Relaxed structures: HfGe2 on CdTe(001)

The contact is strained to fit the semiconductor's face, in one or more orientations, and the learned potential PET-MAD chose the terminations. DFT then relaxed each cell, with the semiconductor's middle held.

A periodic cell with two interfaces (Cd35Ge67Hf40Te42), relaxed in r2SCAN:
184
Lattice="4.6391 9.2781 0 -9.2781 4.6391 0 -0.5374 -1.566 42.8421" pbc="T T T"
Cd -2.32 2.32 0
Cd -6.959 6.959 0
Cd -2.32 6.959 0
Cd 2.319 6.959 0
Cd -2.32 11.598 0
Te -6.959 4.639 1.64
Te -2.32 4.639 1.64
Te 2.32 4.639 1.64
Te -2.32 9.278 1.64
Te 2.32 9.278 1.64
Cd 0 0 3.28
Cd -4.639 4.639 3.28
Cd 0 4.639 3.28
Cd -4.639 9.278 3.28
Cd 0 9.278 3.28
Te -4.639 2.32 4.92
Te 0 2.32 4.92
Te -4.639 6.959 4.92
Te 0 6.959 4.92
Te -4.639 11.598 4.92
Cd -2.33 2.567 6.545
Cd 2.329 7.027 6.495
Cd -2.331 6.79 6.571
Cd -6.93 6.901 6.589
Cd -2.302 11.582 6.572
Te 2.062 9.378 8.044
Te -2.429 9.214 8.095
Te -6.778 9.336 8.073
Te -6.946 4.552 8.326
Te -2.522 4.657 8.38
Cd 0.047 4.692 9.375
Cd -0.254 0.292 9.502
Cd -0.152 8.799 9.72
Cd -4.619 9.731 9.892
Te 0.675 2.441 11.133
Cd -6.587 3.928 11.134
Te 0.268 6.585 11.498
Te -5.084 12.14 11.475
Te -0.891 10.608 11.728
Te -3.974 7.843 11.863
Te -2.568 3.729 12.549
Ge -7.171 5.83 13.12
Hf 2.163 7.089 13.757
Hf -0.196 2.458 13.912
Hf -3.694 1.484 14.049
Hf -4.789 4.82 14.031
Hf -1.345 5.964 13.952
Hf -5.957 8.097 14.043
Hf -2.489 9.409 13.991
Hf -8.351 3.604 14.059
Ge -0.112 8.321 14.186
Ge -4.856 10.505 14.204
Ge -1.412 0.193 14.476
Ge 1.015 4.75 14.451
Ge -6.032 2.559 14.699
Ge -3.611 7.039 14.837
Ge -0.916 4.187 16.076
Ge -8.78 5.405 16.133
Ge -4.082 3.14 16.179
Ge 2.752 5.389 16.244
Ge -5.604 6.454 16.203
Ge -1.814 7.738 16.346
Ge 1.508 8.828 16.255
Ge -3.175 11.123 16.324
Hf -1.877 1.842 17.098
Hf 1.474 3.116 17.088
Hf -6.547 4.143 17.13
Hf 0.409 6.467 17.085
Hf 3.851 7.738 17.097
Hf -4.257 8.79 17.107
Hf -0.758 10.088 17.086
Hf -3.115 5.432 17.152
Ge -1.346 0.151 19.299
Ge -3.66 1.312 19.27
Ge -5.984 2.467 19.31
Ge -0.195 2.472 19.277
Ge -8.313 3.626 19.282
Ge -2.505 3.633 19.295
Ge -4.835 4.79 19.294
Ge 0.961 4.793 19.297
Ge -7.162 5.948 19.292
Ge -1.347 5.952 19.286
Ge -3.679 7.115 19.312
Ge 2.13 7.108 19.277
Ge -6.004 8.266 19.272
Ge -0.182 8.271 19.294
Ge -2.505 9.43 19.28
Ge -4.834 10.584 19.297
Hf 0.39 0.73 21.487
Hf -4.248 3.052 21.492
Hf -0.772 4.213 21.492
Hf 2.711 5.368 21.487
Hf -5.415 6.53 21.49
Hf -1.926 7.694 21.488
Hf 1.546 8.851 21.484
Hf -3.092 11.166 21.489
Ge -1.931 1.892 22.237
Ge 1.547 3.05 22.236
Ge -6.569 4.21 22.235
Ge -3.091 5.374 22.235
Ge 0.39 6.531 22.242
Ge 3.867 7.689 22.233
Ge -4.248 8.847 22.243
Ge -0.77 10.01 22.249
Ge -3.666 1.31 24.03
Ge -0.192 2.472 24.024
Ge -8.307 3.628 24.02
Ge -4.826 4.788 24.026
Ge -1.352 5.95 24.03
Ge 2.129 7.109 24.027
Ge -5.99 8.267 24.025
Ge -2.508 9.424 24.032
Hf -1.349 0.147 24.785
Hf -5.986 2.471 24.785
Hf -2.511 3.632 24.8
Hf 0.968 4.792 24.784
Hf -7.147 5.947 24.767
Hf -3.67 7.104 24.794
Hf -0.187 8.266 24.798
Hf -4.83 10.589 24.785
Ge 0.383 0.725 26.975
Ge -1.935 1.891 27.007
Ge 1.551 3.042 26.962
Ge -4.234 3.055 27.003
Ge -6.563 4.215 26.972
Ge -0.776 4.213 27
Ge -3.077 5.37 27.046
Ge 2.716 5.372 26.991
Ge -5.399 6.524 26.998
Ge 0.392 6.521 27.018
Ge -1.93 7.68 27
Ge 3.851 7.681 26.999
Ge -4.244 8.848 26.998
Ge 1.551 8.85 26.996
Ge -0.775 10.014 26.99
Ge -3.105 11.162 26.974
Hf -0.18 2.492 29.131
Hf -8.31 3.618 29.127
Hf -6.005 8.289 29.149
Hf -2.534 9.399 29.139
Hf -3.649 1.277 29.181
Hf -4.838 4.781 29.202
Hf -1.363 5.962 29.22
Hf 2.141 7.126 29.197
Ge -7.158 5.953 29.74
Ge -5.983 2.427 29.846
Ge 0.964 4.815 29.932
Ge -0.207 8.276 30.004
Te -1.32 0.186 30.536
Te -4.789 10.586 30.578
Te -2.484 3.596 30.714
Te -3.717 7.115 30.658
Te -6.663 4.048 31.751
Te 1.637 3.175 31.896
Cd -0.518 10.186 32.04
Cd 0.555 6.737 32.187
Cd 2.991 7.595 33.102
Cd -1.004 2.99 33.342
Cd -5.015 7.585 33.459
Te -0.6 5.457 34.547
Te -0.571 0.567 34.631
Te -5.086 5.123 34.666
Te -0.504 9.535 34.676
Te -5.116 10.064 34.693
Cd -2.87 0.773 36.287
Cd -7.392 5.403 36.27
Cd -2.876 5.428 36.329
Cd 1.745 5.37 36.253
Cd -2.76 10.06 36.282
Te -7.496 3.073 37.922
Te -2.857 3.073 37.922
Te -7.496 7.712 37.922
Te -2.857 7.712 37.922
Te 1.782 7.712 37.922
Cd -5.176 3.073 39.562
Cd -0.537 3.073 39.562
Cd -5.176 7.712 39.562
Cd -0.537 7.712 39.562
Cd -5.176 12.351 39.562
Te -0.537 0.754 41.202
Te -5.176 5.393 41.202
Te -0.537 5.393 41.202
Te -5.176 10.032 41.202
Te -0.537 10.032 41.202

A periodic cell with two interfaces (Cd35Ge50Hf32Te43), relaxed in r2SCAN:
160
Lattice="4.6391 9.2781 0 -9.2781 4.6391 0 0.9515 5.8162 38.8984" pbc="T T T"
Cd -2.32 2.32 0
Cd -6.959 6.959 0
Cd -2.32 6.959 0
Cd 2.319 6.959 0
Cd -2.32 11.598 0
Te -6.959 4.639 1.64
Te -2.32 4.639 1.64
Te -6.959 9.278 1.64
Te -2.319 9.278 1.64
Te 2.32 9.278 1.64
Cd -4.639 4.639 3.28
Cd 0 4.639 3.28
Cd -4.639 9.278 3.28
Cd 0 9.278 3.28
Cd -4.639 13.917 3.28
Te 0 2.32 4.92
Te -4.639 6.959 4.92
Te 0 6.959 4.92
Te -4.639 11.598 4.92
Te 0 11.598 4.92
Cd -2.3 6.794 6.534
Cd -2.321 11.608 6.506
Cd -2.303 2.419 6.596
Cd 2.307 6.836 6.565
Cd -6.979 7.049 6.556
Te -2.303 9.216 8.009
Te 2.38 9.245 8.108
Te -2.35 13.94 8.122
Te -2.146 4.668 8.406
Te -7.131 9.251 8.367
Cd -4.63 9.18 9.606
Cd 0.004 9.816 9.556
Cd -4.644 4.955 9.676
Cd -4.625 13.482 9.833
Cd 0.037 4.737 10.603
Te -0.24 11.989 11.351
Te -4.07 11.129 11.497
Te -4.604 7.05 11.813
Te -8.052 5.976 11.898
Te -1.051 8.253 11.874
Te 2.491 9.425 12.009
Ge -1.879 4.803 12.828
Ge 1.622 5.985 12.817
Hf -1.849 10.549 13.354
Hf 0.481 3.533 13.462
Hf -5.331 9.35 13.453
Hf 1.682 11.646 13.49
Hf -2.658 7.202 14.02
Hf -6.175 6.085 14.123
Hf 0.827 8.352 14.095
Hf -4.974 14.202 14.202
Ge -3.843 4.703 14.619
Ge -0.29 5.874 14.61
Ge -2.594 12.847 14.617
Ge -6.027 11.686 14.676
Ge -3.542 9.896 15.312
Ge -0.098 11.021 15.321
Ge -7.001 8.664 15.4
Ge 3.434 12.117 15.427
Ge -4.705 7.637 15.822
Ge -1.273 8.805 15.797
Ge 2.198 9.933 15.869
Ge -3.549 15.723 15.895
Ge -2.206 5.717 16.487
Ge 1.347 6.893 16.507
Ge -4.439 12.678 16.534
Ge -1.036 13.826 16.512
Hf 0.208 4.405 17.118
Hf -5.57 10.185 17.142
Hf -2.1 11.332 17.136
Hf 1.352 12.506 17.122
Hf -6.405 6.894 17.872
Hf -2.94 8.065 17.871
Hf 0.516 9.218 17.878
Hf 4.015 10.366 17.88
Ge -0.573 6.722 18.434
Ge -4.038 5.56 18.45
Ge 2.911 7.878 18.46
Ge -2.878 13.678 18.473
Ge -7.282 9.493 19.142
Ge 3.146 12.968 19.134
Ge -3.807 10.655 19.159
Ge -0.329 11.812 19.152
Ge -5.001 8.461 19.611
Ge -1.536 9.624 19.621
Ge 1.941 10.775 19.606
Ge -3.845 16.577 19.596
Ge -2.459 6.587 20.305
Ge 1.026 7.749 20.309
Ge -4.772 13.546 20.332
Ge -1.284 14.708 20.327
Hf -0.073 5.255 20.876
Hf -5.874 11.049 20.892
Hf -2.391 12.204 20.899
Hf 1.086 13.364 20.894
Hf -6.693 7.762 21.611
Hf -3.226 8.916 21.628
Hf 0.238 10.07 21.618
Hf 3.726 11.237 21.595
Ge -4.333 6.427 22.295
Ge -0.864 7.587 22.281
Ge 2.626 8.753 22.284
Ge -3.159 14.547 22.277
Ge -7.547 10.298 22.926
Ge -4.059 11.421 22.95
Ge -0.584 12.561 22.947
Ge 2.88 13.762 22.91
Ge -5.249 9.213 23.448
Ge 1.701 11.514 23.424
Ge 5.176 12.703 23.354
Ge -1.778 10.338 23.503
Ge -2.743 7.425 24.121
Ge 0.714 8.585 24.084
Ge -5.021 14.412 24.085
Ge -1.567 15.538 24.116
Hf -0.368 6.087 24.616
Hf -6.152 11.902 24.63
Hf -2.665 13.037 24.616
Hf 0.824 14.171 24.631
Hf -7.032 8.56 25.284
Hf 3.498 12.093 25.286
Hf 0.033 10.871 25.427
Hf -3.53 9.696 25.459
Te 1.496 6.252 26.782
Te -4.283 12.106 26.786
Te -0.803 13.226 26.833
Te 2.717 14.346 26.862
Te 2.414 10.158 27.064
Te -5.178 8.198 27.425
Te -1.38 9.2 27.424
Cd -3.876 16.579 27.624
Cd 0.725 15.275 28.837
Cd 0.592 10.702 29.099
Cd -3.36 10.367 29.221
Cd 1.034 5.957 29.589
Te -3.624 12.867 30.521
Te -3.719 17.292 30.536
Te 0.858 12.989 30.67
Te -3.613 8.057 30.872
Te 1.034 8.379 30.855
Cd -5.756 12.76 32.324
Cd -1.498 12.774 32.32
Cd 3.234 12.772 32.282
Cd -1.403 17.408 32.325
Cd -1.29 8.13 32.423
Te -6.007 10.455 33.978
Te -1.368 10.455 33.978
Te 3.271 10.455 33.978
Te -1.368 15.094 33.978
Te 3.271 15.094 33.978
Cd 0.951 5.816 35.618
Cd -3.688 10.455 35.618
Cd 0.951 10.455 35.618
Cd -3.688 15.094 35.618
Cd 0.951 15.094 35.618
Te -3.688 8.136 37.258
Te 0.951 8.136 37.258
Te -3.688 12.775 37.258
Te 0.951 12.775 37.258
Te -3.688 17.414 37.258
